Relaxed structures from a DFT study of SiI2OC(CH3)(CHC(CH3)(O)) adsorbed on Si-terminated IrSi(011) (axes b < a < c)

They can include metastable forms and reference structures, such as a clean host or a free molecule. Learned potentials proposed many of the starting structures, and made any amorphous part.

A slab (C5H7I2Ir48O2Si49), relaxed in rev-vdW-DF2 with the first 48 atoms held:
113
Lattice="13.176 0 0 -5.5698 11.9409 0 0 0 25" pbc="T T F"
Si 6.923 2.416 6
Si -0.296 2.818 6
Si 2.237 5.401 6
Si 8.194 5.803 6
Si -2.449 8.386 6
Si 3.507 8.788 6
Si 6.04 11.371 6
Si -1.179 11.774 6
Ir 0.398 0.6 6.788
Ir 4.62 2.107 6.788
Ir 8.888 3.585 6.788
Ir -0.066 5.092 6.788
Ir 4.201 6.571 6.788
Ir 8.423 8.078 6.788
Ir -0.485 9.556 6.788
Ir 3.737 11.063 6.788
Ir 6.696 0.194 7.05
Ir 10.963 1.672 7.05
Ir 2.009 3.179 7.05
Ir 6.277 4.657 7.05
Ir -2.677 6.164 7.05
Ir 1.59 7.643 7.05
Ir 5.812 9.15 7.05
Ir -3.096 10.628 7.05
Si 2.703 0.961 7.837
Si 8.66 1.364 7.837
Si 11.193 3.947 7.837
Si 3.973 4.349 7.837
Si 6.506 6.932 7.837
Si -0.713 7.334 7.837
Si 1.82 9.917 7.837
Si 7.777 10.319 7.837
Si 12.434 0.724 8.916
Si 5.215 1.126 8.916
Si 7.747 3.709 8.916
Si 0.528 4.111 8.916
Si 3.061 6.694 8.916
Si 9.018 7.096 8.916
Si -1.625 9.68 8.916
Si 4.331 10.082 8.916
Ir 10.131 0.415 9.704
Ir 1.222 1.894 9.704
Ir 5.444 3.401 9.704
Ir 9.712 4.879 9.704
Ir 0.758 6.386 9.704
Ir 5.025 7.864 9.704
Ir -3.929 9.371 9.704
Ir 0.339 10.849 9.704
Ir 7.516 1.511 9.872
Ir -1.38 2.971 9.901
Ir 2.834 4.497 9.904
Ir 7.117 5.963 9.915
Ir -1.85 7.469 9.912
Ir 6.638 10.462 9.899
Ir -2.257 11.932 9.91
Ir 2.408 8.918 9.95
Si 3.509 2.276 10.727
Si 9.507 2.64 10.747
Si -1.184 5.26 10.745
Si 4.831 5.626 10.731
Si 7.318 8.243 10.748
Si 2.628 11.238 10.674
Si -4.559 11.608 10.73
Si 0.122 8.621 10.758
Si 0.09 2.145 11.881
Si 6.129 2.526 11.866
Si 8.598 5.125 11.904
Si 1.437 5.542 11.895
Si 3.927 8.093 11.86
Si -3.218 8.447 11.895
Si -0.751 11.068 11.91
Si 5.21 11.477 11.929
Ir 6.856 0.309 12.432
Ir 10.965 1.848 12.585
Ir 2.155 3.277 12.557
Ir 6.287 4.838 12.606
Ir -2.53 6.242 12.621
Ir 5.964 9.254 12.555
Ir -3.073 10.791 12.56
Ir 3.282 10.289 12.677
Ir 4.198 1.337 12.779
Ir 8.357 2.85 12.788
Ir -0.485 4.343 12.78
Ir 3.692 5.845 12.771
Ir 7.987 7.315 12.821
Ir 1.693 7.857 12.842
Ir -0.97 8.842 12.802
Ir 7.486 11.833 12.792
Si 1.861 1.056 13.378
Si 4.41 3.616 13.416
Si 10.341 4.013 13.425
Si 8.215 9.6 13.402
Si -0.286 6.6 13.525
Si 5.657 7.037 13.465
Si 9.03 0.596 13.585
Si 0.975 10.159 13.615
Si 2.224 7.923 15.066
O 8.998 0.314 15.245
C 0.947 10.272 15.573
H -0.759 8.893 15.689
H -1.178 10.614 15.817
H 7.924 2.666 15.942
C 7.882 0.534 16.017
O 1.938 9.254 16.004
I 4.541 7.36 16.098
C -0.429 9.858 16.1
I 0.614 6.101 16.177
C 1.281 11.616 16.162
C 7.927 1.863 16.703
H 6.082 0.043 16.848
H -0.399 9.778 17.2
H 8.865 1.966 17.272
H 7.074 2.01 17.376

A slab (C5H7I2Ir48O2Si49), relaxed in rev-vdW-DF2 with the first 48 atoms held:
113
Lattice="13.176 0 0 -5.5698 11.9409 0 0 0 25" pbc="T T F"
Si 6.923 2.416 6
Si -0.296 2.818 6
Si 2.237 5.401 6
Si 8.194 5.803 6
Si -2.449 8.386 6
Si 3.507 8.788 6
Si 6.04 11.371 6
Si -1.179 11.774 6
Ir 0.398 0.6 6.788
Ir 4.62 2.107 6.788
Ir 8.888 3.585 6.788
Ir -0.066 5.092 6.788
Ir 4.201 6.571 6.788
Ir 8.423 8.078 6.788
Ir -0.485 9.556 6.788
Ir 3.737 11.063 6.788
Ir 6.696 0.194 7.05
Ir 10.963 1.672 7.05
Ir 2.009 3.179 7.05
Ir 6.277 4.657 7.05
Ir -2.677 6.164 7.05
Ir 1.59 7.643 7.05
Ir 5.812 9.15 7.05
Ir -3.096 10.628 7.05
Si 2.703 0.961 7.837
Si 8.66 1.364 7.837
Si 11.193 3.947 7.837
Si 3.973 4.349 7.837
Si 6.506 6.932 7.837
Si -0.713 7.334 7.837
Si 1.82 9.917 7.837
Si 7.777 10.319 7.837
Si 12.434 0.724 8.916
Si 5.215 1.126 8.916
Si 7.747 3.709 8.916
Si 0.528 4.111 8.916
Si 3.061 6.694 8.916
Si 9.018 7.096 8.916
Si -1.625 9.68 8.916
Si 4.331 10.082 8.916
Ir 10.131 0.415 9.704
Ir 1.222 1.894 9.704
Ir 5.444 3.401 9.704
Ir 9.712 4.879 9.704
Ir 0.758 6.386 9.704
Ir 5.025 7.864 9.704
Ir -3.929 9.371 9.704
Ir 0.339 10.849 9.704
Ir 3.318 0.001 9.915
Ir -1.373 2.975 9.904
Ir 2.839 4.486 9.919
Ir 7.118 5.964 9.894
Ir -1.854 7.468 9.913
Ir 2.42 8.931 9.883
Ir 6.64 10.465 9.91
Ir 7.52 1.494 9.962
Si 9.537 2.635 10.737
Si 4.823 5.64 10.727
Si 7.314 8.245 10.743
Si 0.119 8.636 10.728
Si 2.643 11.215 10.721
Si -4.559 11.613 10.731
Si 3.503 2.276 10.759
Si -1.177 5.255 10.76
Si 0.113 2.166 11.885
Si 6.116 2.517 11.855
Si 8.631 5.143 11.882
Si 1.451 5.454 11.888
Si 3.913 8.117 11.871
Si -3.223 8.467 11.885
Si -0.731 11.094 11.893
Si 5.209 11.496 11.921
Ir 6.322 4.869 12.532
Ir 1.599 7.808 12.492
Ir -3.075 10.816 12.545
Ir 10.989 1.867 12.601
Ir 2.17 3.262 12.634
Ir -2.515 6.271 12.624
Ir 5.955 9.259 12.567
Ir 8.372 2.876 12.747
Ir 3.283 10.304 12.742
Ir 6.8 0.336 12.762
Ir 4.181 1.347 12.829
Ir -0.489 4.341 12.828
Ir 3.699 5.857 12.784
Ir 8.005 7.33 12.813
Ir -0.969 8.878 12.796
Ir 7.478 11.839 12.797
Si 1.834 1.06 13.417
Si 10.335 4.035 13.431
Si -0.255 6.631 13.415
Si 5.664 7.042 13.396
Si 8.217 9.615 13.39
Si 4.422 3.651 13.486
Si 9.109 0.653 13.626
Si 1.028 9.942 13.631
Si 6.335 0.832 14.954
H 2.716 7.617 15.272
O 1.292 9.905 15.321
C 8.927 0.278 15.557
C 2.622 9.726 15.669
C 3.538 10.732 15.707
I 5.779 3.411 15.8
O 7.599 0.67 16.008
H 4.552 10.426 15.981
H 10.958 0.807 16.098
C 2.935 8.327 16.09
I -1.298 11.868 16.079
H 9.782 2.133 16.273
C 9.929 1.051 16.405
H 3.985 8.219 16.391
H 2.288 8.052 16.939
H 9.801 0.802 17.471

A slab (C5H7I2Ir48O2Si49), relaxed in rev-vdW-DF2 with the first 48 atoms held:
113
Lattice="13.176 0 0 -5.5698 11.9409 0 0 0 25" pbc="T T F"
Si 6.923 2.416 6
Si -0.296 2.818 6
Si 2.237 5.401 6
Si 8.194 5.803 6
Si -2.449 8.386 6
Si 3.507 8.788 6
Si 6.04 11.371 6
Si -1.179 11.774 6
Ir 0.398 0.6 6.788
Ir 4.62 2.107 6.788
Ir 8.888 3.585 6.788
Ir -0.066 5.092 6.788
Ir 4.201 6.571 6.788
Ir 8.423 8.078 6.788
Ir -0.485 9.556 6.788
Ir 3.737 11.063 6.788
Ir 6.696 0.194 7.05
Ir 10.963 1.672 7.05
Ir 2.009 3.179 7.05
Ir 6.277 4.657 7.05
Ir -2.677 6.164 7.05
Ir 1.59 7.643 7.05
Ir 5.812 9.15 7.05
Ir -3.096 10.628 7.05
Si 2.703 0.961 7.837
Si 8.66 1.364 7.837
Si 11.193 3.947 7.837
Si 3.973 4.349 7.837
Si 6.506 6.932 7.837
Si -0.713 7.334 7.837
Si 1.82 9.917 7.837
Si 7.777 10.319 7.837
Si 12.434 0.724 8.916
Si 5.215 1.126 8.916
Si 7.747 3.709 8.916
Si 0.528 4.111 8.916
Si 3.061 6.694 8.916
Si 9.018 7.096 8.916
Si -1.625 9.68 8.916
Si 4.331 10.082 8.916
Ir 10.131 0.415 9.704
Ir 1.222 1.894 9.704
Ir 5.444 3.401 9.704
Ir 9.712 4.879 9.704
Ir 0.758 6.386 9.704
Ir 5.025 7.864 9.704
Ir -3.929 9.371 9.704
Ir 0.339 10.849 9.704
Ir 7.519 1.512 9.894
Ir -1.383 2.978 9.907
Ir 2.834 4.487 9.915
Ir 7.114 5.96 9.909
Ir 6.637 10.455 9.912
Ir -2.267 11.925 9.884
Ir -1.811 7.523 9.997
Ir 2.443 8.95 9.963
Si 9.5 2.652 10.74
Si -1.2 5.264 10.748
Si 4.815 5.633 10.716
Si 7.298 8.238 10.741
Si 0.193 8.633 10.741
Si 2.604 11.267 10.705
Si -4.577 11.621 10.722
Si 3.526 2.242 10.774
Si 0.071 2.119 11.868
Si 6.094 2.46 11.879
Si 8.578 5.095 11.886
Si 1.383 5.488 11.9
Si 3.898 8.076 11.871
Si -3.314 8.409 11.865
Si -0.781 11.071 11.853
Si 5.247 11.441 11.882
Ir 6.833 0.264 12.543
Ir -3.123 10.778 12.485
Ir 10.953 1.831 12.586
Ir 2.133 3.246 12.572
Ir 6.253 4.803 12.558
Ir -2.577 6.21 12.63
Ir 5.939 9.218 12.596
Ir 1.597 7.809 12.69
Ir 3.291 10.27 12.697
Ir 8.337 2.846 12.78
Ir -0.524 4.302 12.761
Ir 3.653 5.832 12.767
Ir 7.959 7.287 12.798
Ir -1.113 8.802 12.799
Ir 7.466 11.8 12.81
Ir 4.17 1.3 12.916
Si 9.07 0.598 13.403
Si 1.805 1.047 13.383
Si 4.376 3.615 13.406
Si 10.307 4.01 13.43
Si 5.629 6.993 13.407
Si -0.389 6.596 13.546
Si 8.188 9.577 13.45
Si 0.995 10.031 13.55
C 1.824 8.019 14.939
Si -1.485 9.498 14.98
H 2.898 8.138 15.124
O 0.115 6.358 15.216
C 1.356 6.749 15.408
C 1.078 9.333 15.377
I 4.233 0.166 15.587
H 2.064 4.774 15.795
O -0.206 9.05 15.969
H 2.919 10.301 15.985
C 2.2 5.798 16.178
H 3.259 6.08 16.163
I -3.526 8.804 16.301
C 1.916 10.097 16.388
H 1.435 11.057 16.626
H 1.842 5.804 17.224
H 2.015 9.514 17.319
